Relaxed structures: amorphous Ti70W16Ni14

A learned potential made each cell by melting and quenching, and DFT then relaxed it at 0 K.

A cell of the glass, with its volume free (14 Ni, 70 Ti and 16 W atoms), relaxed in r2SCAN:
100
Lattice="11.6632 0 0 0 11.6632 0 0 0 11.6632" pbc="T T T"
Ti 5.012 3.995 0.086
Ti 0.732 0.897 0.707
W 3.412 6.124 0.726
Ti 2.659 10.807 0.706
Ti 9.636 0.79 0.843
Ti 6.367 9.43 0.849
Ti 2.094 3.532 0.921
Ti 10.806 7.742 0.999
Ti 4.331 1.461 1.138
Ni 7.603 4.605 1.109
Ti 11.017 3.246 1.456
Ni 0.134 10.296 1.613
Ti 6.808 0.236 1.718
W 9.052 9.973 1.834
Ti 7.929 7.372 1.931
Ti 2.426 8.419 2.069
Ni 8.761 2.78 2.206
Ni 5.092 8.022 2.246
Ti 5.691 5.6 2.301
Ti 6.387 3 2.454
W 10.163 5.607 2.504
Ti 1.164 5.972 2.645
Ti 4.427 10.579 2.762
Ti 3.563 3.864 2.903
Ti 11.116 0.69 3.106
Ti 2.417 1.238 3.06
Ti 11.362 8.578 3.426
Ti 8.36 0.844 3.593
Ti 0.821 3.417 3.722
Ti 3.753 6.587 3.689
W 6.944 9.846 3.706
Ti 1.693 10.478 3.713
Ti 7.994 5.11 3.845
Ti 5.185 1.401 4.075
W 8.952 7.843 4.186
Ti 10.032 3.29 4.314
Ni 3.953 8.91 4.44
Ti 9.699 10.461 4.622
Ti 6.291 7.316 4.659
W 5.074 4.463 4.947
Ti 10.993 6.011 4.993
Ti 1.663 7.865 4.957
W 2.215 5.252 5.228
Ti 7.357 2.871 5.288
W 2.877 2.701 5.351
Ti 0.634 1.178 5.475
Ti 3.36 0.03 5.6
Ni 0.355 10.351 5.767
Ti 6.964 0.154 5.874
Ti 9.493 1.231 6.07
Ti 8.409 6.362 6.341
Ti 10.575 8.401 6.346
Ti 5.243 9.673 6.298
Ti 7.819 9.268 6.403
Ti 0.252 3.911 6.46
Ni 9.259 4.048 6.571
Ti 4.141 6.857 6.587
W 5.146 2.077 6.74
Ti 2.537 9.371 7.049
Ti 6.258 4.659 7.331
Ti 1.235 6.91 7.308
Ni 6.329 7.495 7.481
W 3.459 4.506 7.582
Ni 10.428 6.172 7.65
Ti 9.887 11.018 7.83
Ti 1.283 11.525 7.865
Ti 11.208 2.05 8.039
Ti 2.431 2.196 7.971
Ti 7.707 2.341 8.036
Ni 0.12 9.322 8.326
Ti 4.26 11.414 8.339
W 7.09 11.467 8.517
Ni 4.104 8.4 8.616
W 9.026 8.905 8.756
Ti 0.77 4.837 8.866
Ti 7.958 6.482 9.046
Ti 9.749 4.15 9.075
Ti 5.098 2.625 9.258
Ti 4.998 5.901 9.399
Ti 6.267 9.108 9.409
Ti 11.108 7.352 9.745
Ti 9.553 1.222 9.847
Ti 2.426 6.861 9.799
Ti 2 9.767 9.856
Ni 0.319 0.304 9.96
W 7.177 4.288 10.14
W 2.828 4.099 10.184
Ti 2.776 1.224 10.446
Ti 0.239 2.823 10.582
Ti 10.799 10.114 10.938
W 8.045 10.916 10.904
Ti 5.206 11.363 10.908
Ti 7.132 1.863 11.23
W 8.592 8.305 11.176
Ti 4.074 8.6 11.282
Ni 9.289 3.188 11.419
Ti 9.364 5.702 11.488
Ti 6.28 6.731 11.53
Ti 0.542 5.503 11.58
Ni 1.368 8.187 11.639

A cell of the glass, with its volume free (14 Ni, 70 Ti and 16 W atoms), relaxed in r2SCAN:
100
Lattice="11.6924 0 0 0 11.6924 0 0 0 11.6924" pbc="T T T"
Ti 4.767 1.962 0.323
W 2.94 11.386 0.347
Ti 2.506 4.093 0.479
W 7.962 7.129 0.71
Ti 10.295 0.527 0.832
Ni 5.634 6.215 0.779
Ti 1.157 1.615 0.925
Ti 7.806 9.938 0.983
Ti 7.277 4.26 1.073
Ti 10.487 7.793 1.209
Ti 3.484 8.82 1.19
Ti 0.584 10.237 1.179
Ti 7.655 1.138 1.503
Ti 1.318 7.292 1.483
Ti 0.032 4.767 1.628
Ni 5.963 8.579 1.642
Ti 5.161 11.147 1.918
Ti 9.795 2.967 1.965
Ti 3.602 6.248 2.072
Ti 4.908 3.964 2.401
Ti 3.326 1.48 2.624
Ti 9.322 5.708 2.791
Ti 9.865 10.305 2.877
Ti 2.387 10.805 3.031
Ti 2.14 3.748 3.097
W 8.173 8.207 3.197
Ti 0.111 1.528 3.344
Ti 6.371 6.249 3.294
Ni 0.711 8.814 3.302
W 6.144 1.711 3.432
Ti 7.249 10.823 3.691
Ti 7.785 3.725 3.817
Ti 5.314 8.768 3.85
Ti 1.023 6.167 4.047
W 10.773 3.989 4.184
Ti 9.18 1.176 4.255
Ti 10.435 7.77 4.383
Ti 2.844 8.197 4.472
W 4.592 11.595 4.53
Ti 3.803 5.481 4.591
Ti 0.207 10.764 4.698
Ti 4.241 2.648 5.073
Ti 1.994 1.034 5.226
Ni 5.994 4.421 5.244
W 1.522 3.85 5.595
Ti 8.272 6.042 5.651
W 7.47 8.613 5.745
Ni 2.729 10.328 5.725
Ti 9.519 10.262 5.659
Ni 5.046 9.631 6.049
Ti 6.841 2.032 6.083
Ni 8.856 3.622 6.146
Ti 11.041 2.367 6.183
Ti 11.061 5.669 6.249
Ti 0.731 8.458 6.219
Ni 6.982 11.137 6.206
W 5.419 6.869 6.259
W 2.265 6.287 6.585
Ni 8.978 0.878 6.812
Ti 4.506 0.494 7.066
W 9.842 7.898 7.124
Ti 11.323 0.09 7.238
Ti 3.776 4.286 7.205
Ti 3.43 8.499 7.542
Ti 2.19 2.017 7.58
Ti 6.715 4.622 7.626
Ti 2.074 10.926 7.969
Ti 0.572 4.202 8.221
Ti 7.273 7.39 8.191
Ti 8.565 10.133 8.282
W 6.939 0.85 8.383
Ti 5.83 9.851 8.418
Ti 9.125 2.992 8.482
W 9.613 5.478 8.537
Ti 0.756 7.075 8.592
W 11.348 9.633 8.611
Ti 4.679 6.303 8.73
Ni 0.132 1.816 8.808
Ti 5.003 2.725 8.828
Ni 2.573 4.652 9.449
Ti 9.748 0.726 9.615
Ti 4.427 0.189 9.761
Ti 9.618 7.649 10.006
Ti 7.322 5.585 10.144
Ti 2.546 2.273 10.232
Ti 2.986 9.368 10.188
Ti 7.059 2.738 10.446
Ni 7.503 8.928 10.359
Ti 0.689 11.606 10.421
Ti 7.311 11.548 10.589
Ti 0.072 5.832 10.747
Ti 11.431 3.077 10.838
Ti 2.812 6.674 10.823
Ti 5.41 7.896 10.756
W 0.576 8.532 10.888
Ti 4.901 4.517 11.008
Ti 10.026 10.077 10.985
Ni 5.366 10.19 11.335
Ni 9.073 2.408 11.362
W 9.493 5.126 11.593

A cell of the glass, with its volume free (14 Ni, 70 Ti and 16 W atoms), relaxed in r2SCAN:
100
Lattice="11.7089 0 0 0 11.7089 0 0 0 11.7089" pbc="T T T"
Ti 4.861 7.647 0.049
Ti 9.665 1.941 0.11
Ti 4.635 4.636 0.093
Ti 6.386 0.197 0.286
Ti 7.941 6.52 0.488
Ti 9.102 11.127 0.502
W 11.656 3.904 0.742
Ti 0.169 10.508 0.736
Ti 2.355 6.152 0.781
W 3.334 0.142 0.853
Ni 5.021 9.806 1.288
Ti 9.087 4.087 1.495
W 10.598 6.239 1.577
W 0.724 8.004 1.649
W 5.04 2.197 1.709
Ti 2.263 3.006 1.72
Ti 9.526 8.663 1.874
Ni 5.47 6.189 1.979
Ti 2.611 9.888 2.283
Ni 7.545 10.445 2.34
Ti 7.868 1.512 2.423
Ti 11.138 2.003 2.413
Ti 6.629 4.206 2.447
Ti 6.547 8.245 2.413
Ni 1.175 0.312 2.503
Ti 5.53 11.445 3.044
Ti 3.931 4.477 3.116
Ti 1.234 5.597 3.071
W 9.909 11.502 3.089
Ti 3.707 7.393 3.171
Ti 8.329 6.263 3.309
W 0.032 9.768 3.478
Ti 3.239 1.169 3.616
Ti 10.666 4.236 3.846
W 10.711 7.163 4.113
Ni 4.11 9.667 4.101
Ni 8.15 3.768 4.215
Ti 8.913 9.264 4.273
Ti 6.105 2.081 4.397
Ti 1.707 3.411 4.594
Ti 0.323 0.868 4.735
Ti 1.415 7.999 4.936
Ti 9.314 1.865 5.006
Ti 5.832 6.066 4.956
W 7.664 11.493 5.006
Ti 6.304 9.182 5.06
W 3.091 5.783 5.334
Ti 2.127 10.64 5.264
Ni 8.11 7.365 5.543
Ti 4.883 11.669 5.699
Ti 4.454 3.541 5.842
W 0.397 5.48 5.822
Ti 10.931 10.228 5.829
Ti 9.394 5.247 5.913
Ti 3.885 8.325 6.166
W 2.53 1.53 6.285
Ni 6.931 4.074 6.304
Ti 11.64 2.907 6.673
Ti 10.713 7.581 6.903
Ti 7.18 1.501 7.006
Ni 6.101 7.887 7.121
Ti 8.407 9.266 7.17
Ti 9.539 0.319 7.433
Ni 1.495 9.336 7.45
Ti 0.627 0.188 7.528
Ti 2.331 4.128 7.616
Ti 4.683 5.817 7.628
W 1.938 6.889 7.611
Ti 7.58 6.051 7.676
Ti 9.185 3.256 7.761
Ti 6.047 10.567 7.825
Ti 4.649 1.769 7.935
Ti 3.327 11.001 7.977
Ti 11.405 5.232 8.41
Ti 10.86 9.7 8.527
Ti 6.497 3.684 8.761
Ti 4.002 8.456 8.957
Ti 2.027 1.703 9.129
Ni 6.597 8.612 9.349
Ni 4.154 3.893 9.434
Ni 6.09 0.746 9.502
W 8.296 1.685 9.606
Ti 9.042 7.45 9.584
Ti 11.176 2.873 9.683
Ti 8.188 10.597 9.678
Ti 10.83 0.14 9.976
Ti 3.091 6.222 9.966
Ti 6.259 6.168 9.966
Ti 1.111 8.222 10.083
Ti 1.884 10.851 10.247
Ti 8.958 4.588 10.315
Ti 4.763 10.478 10.494
Ti 1.886 3.964 10.67
Ti 4.154 1.756 10.849
Ti 11.47 6.085 10.882
W 10.279 8.861 11.182
Ti 6.914 2.981 11.542
Ti 0.861 1.385 11.692
Ni 2.805 8.945 11.691
W 7.304 9.074 11.651

A cell of the glass, with its volume free (14 Ni, 70 Ti and 16 W atoms), relaxed in r2SCAN:
100
Lattice="11.7046 0 0 0 11.7046 0 0 0 11.7046" pbc="T T T"
Ni 5.153 8.338 0.079
Ti 1.982 1.234 0.423
Ni 11.329 0.673 0.559
Ni 4.372 0.725 0.764
Ti 7.761 2.14 0.872
Ti 2.966 8.075 0.886
Ti 4.585 5.748 0.959
W 0.365 8.195 1.041
Ti 9.521 7.798 1.233
Ti 0.499 3.632 1.267
Ti 8.947 4.737 1.434
W 8.504 11.169 1.405
Ti 5.224 2.832 1.533
Ti 6.901 9.118 1.488
Ti 1.691 10.462 1.775
Ni 4.505 10.029 1.955
Ni 6.592 4.859 2.069
Ti 10.069 2.07 2.257
W 6.351 0.282 2.501
Ti 11.321 6.007 2.514
Ti 2.787 3.22 2.63
Ti 2.446 6.01 2.72
Ti 10.837 11.035 2.766
W 0.972 1.352 2.911
Ti 5.01 7.565 2.927
Ti 3.608 0.379 3.111
Ti 7.754 6.804 3.072
Ni 2.493 8.54 3.33
Ti 7.078 2.908 3.609
Ti 9.025 9.229 3.633
Ti 0.075 8.602 3.659
Ti 4.949 4.946 3.947
W 8.626 0.762 3.96
Ni 4.634 2.403 4.089
W 6.653 9.854 4.074
Ti 0.625 3.895 4.165
Ti 9.575 3.866 4.212
W 1.408 10.969 4.492
Ti 4.172 9.678 4.668
Ni 1.077 6.705 4.795
Ti 10.023 6.551 4.868
Ti 11.052 1.407 5.076
Ti 5.767 0.636 5.315
Ti 2.374 1.74 5.276
Ti 3.466 6.978 5.254
Ti 7.389 5.175 5.355
Ti 6.2 7.616 5.456
Ti 10.761 10.211 5.639
Ti 2.94 4.29 5.803
Ni 5.811 3.343 5.922
Ti 8.249 11.052 6.059
Ti 8.04 2.471 6.28
Ti 1.683 8.989 6.268
Ni 10.33 3.654 6.413
Ti 0.342 5.314 6.424
Ti 8.722 8.323 6.391
W 3.591 11.174 6.791
W 6.142 9.881 6.896
W 0.978 0.074 7.056
Ti 4.791 5.564 7.135
Ti 4.262 2.186 7.359
Ti 9.092 5.638 7.423
W 11.253 7.622 7.437
Ti 9.975 0.759 7.529
Ti 1.001 2.81 7.484
W 4.184 8.384 7.469
Ti 6.64 0.607 8.04
Ti 2.27 6.644 8.081
Ti 6.463 4.093 8.337
Ti 11.027 10.065 8.495
Ti 6.974 7.031 8.553
Ti 8.3 9.996 8.657
Ti 10.11 3.074 8.768
Ti 2.163 9.937 8.822
W 3.212 4.066 8.884
Ti 11.486 5.503 9.043
Ni 4.646 11.274 9.037
Ti 2.624 1.098 9.3
W 0.143 0.695 9.622
Ti 5.739 9.177 9.62
Ti 9.58 7.624 9.716
Ti 7.734 2.329 9.815
Ti 4.557 6.299 9.888
Ti 8.562 5.075 10.113
Ti 0.621 7.954 10.113
Ni 3.175 8.222 10.136
Ti 5.016 1.971 10.249
Ti 9.324 0.392 10.311
Ti 0.932 3.222 10.279
Ni 8.046 9.286 11.03
Ni 1.274 10.487 11.011
Ti 6.273 4.293 11.108
Ti 3.778 10.558 11.226
Ti 6.607 11.455 11.212
W 10.124 2.868 11.332
Ti 1.939 5.804 11.408
W 3.319 3.604 11.479
Ti 10.863 5.731 11.546
Ti 10.503 10.051 11.453
Ti 7.204 6.811 11.693

A cell of the glass, with its volume free (14 Ni, 70 Ti and 16 W atoms), relaxed in r2SCAN:
100
Lattice="11.6801 0 0 0 11.6801 0 0 0 11.6801" pbc="T T T"
Ti 1.846 4.38 0.093
W 6.861 10.721 0.164
Ti 9.357 0.358 0.305
Ni 2.165 1.374 0.446
W 11.486 2.003 0.385
Ni 0.302 6.442 0.453
Ti 9.2 5.717 0.564
Ti 2.147 10.617 0.603
Ti 4.753 0.552 0.73
Ti 8.798 3.149 0.743
W 4.29 4.99 0.764
Ti 7.191 8.171 1.02
Ti 4.522 9.335 0.975
Ti 10.143 8.165 1.155
Ni 5.921 2.991 1.431
Ti 11.362 10.908 1.621
Ti 11.358 4.011 1.909
W 7.378 0.917 1.987
Ti 3.347 2.858 1.989
Ti 6.668 5.6 2.13
Ni 4.593 7.165 2.099
Ti 1.205 8.553 2.065
Ti 8.562 10.15 2.479
Ti 2.509 5.981 2.597
Ti 9.951 1.765 2.847
Ti 5.85 10.57 2.924
W 3.232 11.639 2.869
Ti 11.418 6.263 3.023
Ti 1.082 1.628 3.054
Ti 8.62 7.353 3.184
Ti 9.151 4.827 3.532
Ti 7.501 3.058 3.578
Ni 1.584 4.074 3.559
Ti 3.45 8.929 3.593
Ti 5.205 1.558 3.696
Ti 4.688 4.581 3.82
W 6.174 8.055 3.794
Ti 10.777 8.738 3.943
Ti 1.088 10.645 3.956
W 10.067 11.272 4.28
Ni 1.237 7.892 4.656
Ti 7.536 0.479 4.849
Ti 11.134 3.915 4.89
W 3.24 2.76 4.954
Ti 7.091 6.08 5.284
Ti 8.258 9.17 5.349
Ni 9.172 2.189 5.393
W 5.09 10.156 5.404
Ti 11.57 1.154 5.541
Ti 1.568 5.631 5.496
W 10.213 6.513 5.463
Ti 4.359 7.042 5.464
Ti 2.693 0.236 5.683
Ti 6.218 3.418 5.891
Ti 2.487 9.069 6.343
Ti 11.446 10.005 6.269
Ti 5.268 1.083 6.473
Ti 8.737 4.256 6.538
Ti 1.317 3.043 6.727
Ti 3.978 4.681 6.876
W 6.291 8.245 6.974
Ti 9.591 11.658 7.157
Ti 6.971 10.828 7.345
Ni 2.326 6.811 7.417
Ni 10.548 2.634 7.457
Ti 11.635 7.792 7.515
Ni 8.806 6.5 7.604
W 7.801 1.772 7.764
Ti 11.177 5.064 7.751
Ti 4.191 10.591 7.814
Ti 0.859 0.318 7.95
Ti 6.396 5.817 8.112
Ti 8.844 8.831 8.073
Ti 3.527 2.226 8.192
Ni 1.929 4.546 8.414
Ti 4.121 7.747 8.58
W 5.96 3.272 8.696
Ni 10.867 9.947 8.81
Ti 1.872 9.404 9.075
Ti 5.604 0.495 9.419
Ti 8.666 4.308 9.508
Ni 8.239 11.386 9.487
Ti 9.954 1.714 9.622
Ti 1.151 2.588 9.633
Ti 1.271 6.495 9.63
Ti 6.356 9.333 9.589
Ti 3.997 5.038 9.693
Ti 10.333 7.03 9.861
Ti 2.832 0.301 9.972
Ti 7.775 7.114 10.138
Ni 4.117 9.863 10.404
W 0.089 11.609 10.478
W 11.087 4.327 10.68
Ti 9.15 9.584 10.799
Ti 7.136 1.786 10.895
W 4.262 2.672 10.868
Ti 6.544 4.597 11.107
Ti 5.24 7.135 11.125
Ti 0.283 8.988 11.128
Ti 2.661 7.455 11.665

A cell of the glass, with its volume free (14 Ni, 70 Ti and 16 W atoms), relaxed in r2SCAN:
100
Lattice="11.6934 0 0 0 11.6934 0 0 0 11.6934" pbc="T T T"
Ti 8.431 4.441 0.069
Ti 1.789 6.427 0.101
Ti 6.907 6.865 0.296
Ti 11.232 4.393 0.553
Ti 11.07 11.591 0.571
Ti 4.431 5.41 0.84
Ti 9.649 6.879 0.761
Ti 1.958 9.168 0.995
Ti 9.013 9.578 1.116
Ni 6.433 4.186 1.281
Ti 4.658 8.317 1.444
Ti 3.964 10.897 1.579
Ti 2.183 4.071 1.695
Ti 8.69 2.05 1.778
Ni 3.045 1.638 1.92
Ti 5.777 1.766 1.858
Ti 0.024 2.092 2.079
Ti 0.344 6.881 2.089
Ni 9.745 4.245 2.308
Ti 6.74 10.839 2.268
Ni 8.131 5.927 2.447
Ni 7.282 8.287 2.402
W 11.395 9.45 2.418
Ti 1.312 11.584 2.834
Ti 5.755 6.325 2.997
Ti 2.979 6.588 2.974
W 4.373 3.778 3.12
W 9.9 11.591 3.082
Ti 9.675 7.828 3.437
Ti 0.333 4.432 3.514
Ti 7.237 3.887 3.688
Ti 2.418 9.293 3.812
Ti 4.32 0.213 4.015
Ti 7.345 1.047 3.982
Ti 5.44 9.094 4.116
Ni 10.004 5.566 4.226
Ti 9.642 2.728 4.367
Ti 2.32 2.318 4.464
Ti 8.245 9.881 4.585
Ti 0.764 7.092 4.804
W 11.481 1.207 4.923
W 2.855 4.934 4.948
W 7.677 7.11 4.925
Ti 11.202 9.857 5.004
Ti 5.188 2.734 5.31
Ti 5.685 5.597 5.505
W 1.785 11.403 5.55
Ti 3.571 7.451 5.587
Ni 9.192 0.263 5.779
W 0.28 4.213 6.028
Ti 8.785 4.679 6.071
W 3.997 10.061 6.138
Ti 10.107 7.294 6.245
Ti 6.42 11.48 6.267
W 7.645 2.275 6.399
Ti 6.187 8.578 6.725
W 1.466 8.898 6.661
W 3.865 1.026 6.767
W 1.248 1.779 7.172
Ti 3.263 3.819 7.245
Ni 6.245 4.332 7.33
Ti 11.137 11.261 7.346
Ti 10.226 2.383 7.362
Ti 8.669 9.654 7.389
Ti 1.464 6.269 7.486
Ti 7.711 6.494 7.743
Ni 10.267 5.371 7.919
Ti 4.502 6.3 7.886
Ni 3.746 8.577 8.18
Ti 2.183 10.944 8.324
Ti 11.109 8.616 8.402
Ti 5.617 2.29 8.467
Ti 5.064 10.921 8.545
Ti 8.222 0.754 8.654
Ti 0.713 3.877 8.671
Ti 8.149 3.64 8.808
Ni 7.218 10.317 9.196
Ti 2.954 1.779 9.364
Ti 6.135 8.011 9.383
Ti 1.773 8.168 9.532
Ti 0.055 1.143 9.554
Ni 10.359 3.906 9.895
Ni 8.629 5.936 9.921
W 9.941 10.741 9.886
Ti 2.908 4.779 9.989
Ti 5.86 4.882 9.98
Ti 11.156 6.249 10.04
Ti 8.821 8.336 10.145
Ni 0.851 10.466 10.221
Ti 4.162 7.061 10.595
Ti 3.699 9.834 10.679
Ti 9.667 1.969 10.935
Ti 5.199 0.453 11.01
W 6.93 2.422 10.971
W 1.245 2.785 11.269
Ti 11.308 8.752 11.345
Ti 6.458 9.592 11.453
Ti 8.047 0.053 11.606
Ti 2.156 0.343 11.664
Ti 4.119 2.862 11.669
